Relaxed structures from a DFT study of Co (P63/mmc); in compression along [10-10]

They can include metastable forms, forms that only their symmetry keeps from distorting, and reference structures, such as a clean host or a free molecule. Many lattices were held, and may come from another functional.

The crystal (Co, net moment 3.1 μB), relaxed in PBEsol with its compressive strain held at 0.8% and its other strains free:
{"group": "Cmcm", "cell": {"a": 2.466, "b": 4.222, "c": 3.974}, "sites": [["Co", "4c", 0, 0.332, 0.75]]}

The crystal (Co, net moment 3.1 μB), relaxed in PBEsol with its compressive strain held at 2% and its other strains free:
{"group": "Cmcm", "cell": {"a": 2.48, "b": 4.171, "c": 3.982}, "sites": [["Co", "4c", 0, 0.3298, 0.75]]}

The crystal (Co, net moment 3.1 μB), relaxed in PBEsol with its compressive strain held at 4% and its other strains free:
{"group": "Cmcm", "cell": {"a": 2.509, "b": 4.086, "c": 3.991}, "sites": [["Co", "4c", 0, 0.3255, 0.25]]}

The crystal (Co, net moment 3.2 μB), relaxed in PBEsol with its compressive strain held at 6% and its other strains free:
{"group": "Cmcm", "cell": {"a": 2.547, "b": 4.001, "c": 3.995}, "sites": [["Co", "4c", 0, 0.3202, 0.75]]}

The crystal (Co, net moment 3.3 μB), relaxed in PBEsol with its compressive strain held at 10% and its other strains free:
{"group": "Cmcm", "cell": {"a": 2.779, "b": 3.831, "c": 3.891}, "sites": [["Co", "4c", 0, 0.2071, 0.25]]}

The crystal (Co, net moment 3.2 μB), relaxed in PBEsol with its compressive strain held at 8% and its other strains free:
{"group": "Cmcm", "cell": {"a": 2.608, "b": 3.916, "c": 3.984}, "sites": [["Co", "4c", 0, 0.3132, 0.75]]}

The crystal (Co, net moment 3.2 μB), relaxed in PBEsol with its compressive strain held at 9.5% and its other strains free:
{"group": "Cmcm", "cell": {"a": 2.689, "b": 3.852, "c": 3.951}, "sites": [["Co", "4c", 0, 0.3046, 0.75]]}

The crystal (Co, net moment 3.2 μB), relaxed in PBEsol with its compressive strain held at 9.25% and its other strains free:
{"group": "Cmcm", "cell": {"a": 2.672, "b": 3.862, "c": 3.959}, "sites": [["Co", "4c", 0, 0.3063, 0.75]]}

The crystal (Co, net moment 3.2 μB), relaxed in PBEsol with its compressive strain held at 9% and its other strains free:
{"group": "Cmcm", "cell": {"a": 2.658, "b": 3.873, "c": 3.965}, "sites": [["Co", "4c", 0, 0.1924, 0.25]]}

The crystal (Co, net moment 3.2 μB), relaxed in PBEsol with its compressive strain held at 8.4% and its other strains free:
{"group": "Cmcm", "cell": {"a": 2.625, "b": 3.899, "c": 3.978}, "sites": [["Co", "4c", 0, 0.1887, 0.25]]}

The crystal (Co, net moment 3.5 μB), relaxed in r2SCAN with its compressive strain held at 0.8% and its other strains free:
{"group": "Cmcm", "cell": {"a": 2.483, "b": 4.243, "c": 4.018}, "sites": [["Co", "4c", 0, 0.3298, 0.75]]}

The crystal (Co, net moment 3.5 μB), relaxed in r2SCAN with its compressive strain held at 2% and its other strains free:
{"group": "Cmcm", "cell": {"a": 2.505, "b": 4.191, "c": 4.021}, "sites": [["Co", "4c", 0, 0.3243, 0.75]]}

The crystal (Co, net moment 3.5 μB), relaxed in r2SCAN with its compressive strain held at 1.4% and its other strains free:
{"group": "Cmcm", "cell": {"a": 2.494, "b": 4.217, "c": 4.02}, "sites": [["Co", "4c", 0, 0.1729, 0.25]]}

The crystal (Co, net moment 3.5 μB), relaxed in r2SCAN with its compressive strain held at 1.7% and its other strains free:
{"group": "Cmcm", "cell": {"a": 2.499, "b": 4.204, "c": 4.021}, "sites": [["Co", "4c", 0, 0.3256, 0.75]]}

The crystal (Co, net moment 3.5 μB), relaxed in r2SCAN with its compressive strain held at 2.5% and its other strains free:
{"group": "Cmcm", "cell": {"a": 2.517, "b": 4.17, "c": 4.022}, "sites": [["Co", "4c", 0, 0.3214, 0.75]]}

The crystal (Co, net moment 3.5 μB), relaxed in r2SCAN with its compressive strain held at 3.25% and its other strains free:
{"group": "Cmcm", "cell": {"a": 2.543, "b": 4.138, "c": 4.021}, "sites": [["Co", "4c", 0, 0.3144, 0.75]]}

The crystal (Co, net moment 3.5 μB), relaxed in r2SCAN with its compressive strain held at 3% and its other strains free:
{"group": "Cmcm", "cell": {"a": 2.532, "b": 4.149, "c": 4.021}, "sites": [["Co", "4c", 0, 0.3176, 0.75]]}

The crystal (Co, net moment 3.3 μB), relaxed in RPBE with its compressive strain held at 0.8% and its other strains free:
{"group": "Cmcm", "cell": {"a": 2.525, "b": 4.324, "c": 4.076}, "sites": [["Co", "4c", 0, 0.3319, 0.75]]}

The crystal (Co, net moment 3.3 μB), relaxed in RPBE with its compressive strain held at 2% and its other strains free:
{"group": "Cmcm", "cell": {"a": 2.541, "b": 4.271, "c": 4.083}, "sites": [["Co", "4c", 0, 0.3292, 0.75]]}

The crystal (Co, net moment 3.3 μB), relaxed in RPBE with its compressive strain held at 4% and its other strains free:
{"group": "Cmcm", "cell": {"a": 2.572, "b": 4.184, "c": 4.091}, "sites": [["Co", "4c", 0, 0.324, 0.75]]}

The crystal (Co, net moment 3.3 μB), relaxed in RPBE with its compressive strain held at 6% and its other strains free:
{"group": "Cmcm", "cell": {"a": 2.618, "b": 4.097, "c": 4.089}, "sites": [["Co", "4c", 0, 0.3178, 0.75]]}

The crystal (Co, net moment 3.5 μB), relaxed in RPBE with its compressive strain held at 10% and its other strains free:
{"group": "Cmcm", "cell": {"a": 2.971, "b": 3.923, "c": 3.909}, "sites": [["Co", "4c", 0, 0.2655, 0.75]]}

The crystal (Co, net moment 3.5 μB), relaxed in RPBE with its compressive strain held at 9% and its other strains free:
{"group": "Cmcm", "cell": {"a": 2.827, "b": 3.966, "c": 3.994}, "sites": [["Co", "4c", 0, 0.211, 0.25]]}

The crystal (Co, net moment 3.4 μB), relaxed in RPBE with its compressive strain held at 8.5% and its other strains free:
{"group": "Cmcm", "cell": {"a": 2.765, "b": 3.988, "c": 4.028}, "sites": [["Co", "4c", 0, 0.2981, 0.75]]}

The crystal (Co, net moment 3.4 μB), relaxed in RPBE with its compressive strain held at 8.25% and its other strains free:
{"group": "Cmcm", "cell": {"a": 2.723, "b": 3.999, "c": 4.053}, "sites": [["Co", "4c", 0, 0.3047, 0.75]]}

The crystal (Co, net moment 3.3 μB), relaxed in RPBE with its compressive strain held at 8% and its other strains free:
{"group": "Cmcm", "cell": {"a": 2.704, "b": 4.01, "c": 4.062}, "sites": [["Co", "4c", 0, 0.307, 0.25]]}

The crystal (Co, net moment 3.3 μB), relaxed in RPBE with its compressive strain held at 7.44% and its other strains free:
{"group": "Cmcm", "cell": {"a": 2.67, "b": 4.034, "c": 4.077}, "sites": [["Co", "4c", 0, 0.1887, 0.25]]}

The crystal (Co, net moment 3.3 μB), relaxed in RPBE with its compressive strain held at 7.72% and its other strains free:
{"group": "Cmcm", "cell": {"a": 2.686, "b": 4.022, "c": 4.071}, "sites": [["Co", "4c", 0, 0.3092, 0.75]]}

The crystal (Co, net moment 3.3 μB), relaxed in RPBE with its compressive strain held at 7.2% and its other strains free:
{"group": "Cmcm", "cell": {"a": 2.661, "b": 4.045, "c": 4.079}, "sites": [["Co", "4c", 0, 0.3127, 0.75]]}
